Relaxed structures from a DFT study of W (Im-3m)

They can include metastable forms and reference structures, such as a clean host or a free molecule. Learned potentials proposed many of the starting structures, and made any amorphous part.

A crystal (W), relaxed in rev-vdW-DF2:
1
Lattice="-1.5859 1.5859 1.5859 1.5859 -1.5859 1.5859 1.5859 1.5859 -1.5859" pbc="T T T"
W 0 0 0

A crystal (W), relaxed in r2SCAN+rVV10:
1
Lattice="-1.5807 1.5807 1.5807 1.5807 -1.5807 1.5807 1.5807 1.5807 -1.5807" pbc="T T T"
W 0 0 0

A crystal (W), relaxed in optB88-vdW:
1
Lattice="-1.5918 1.5918 1.5918 1.5918 -1.5918 1.5918 1.5918 1.5918 -1.5918" pbc="T T T"
W 0 0 0

A crystal (W), relaxed in RPBE:
1
Lattice="-1.5986 1.5986 1.5986 1.5986 -1.5986 1.5986 1.5986 1.5986 -1.5986" pbc="T T T"
W 0 0 0
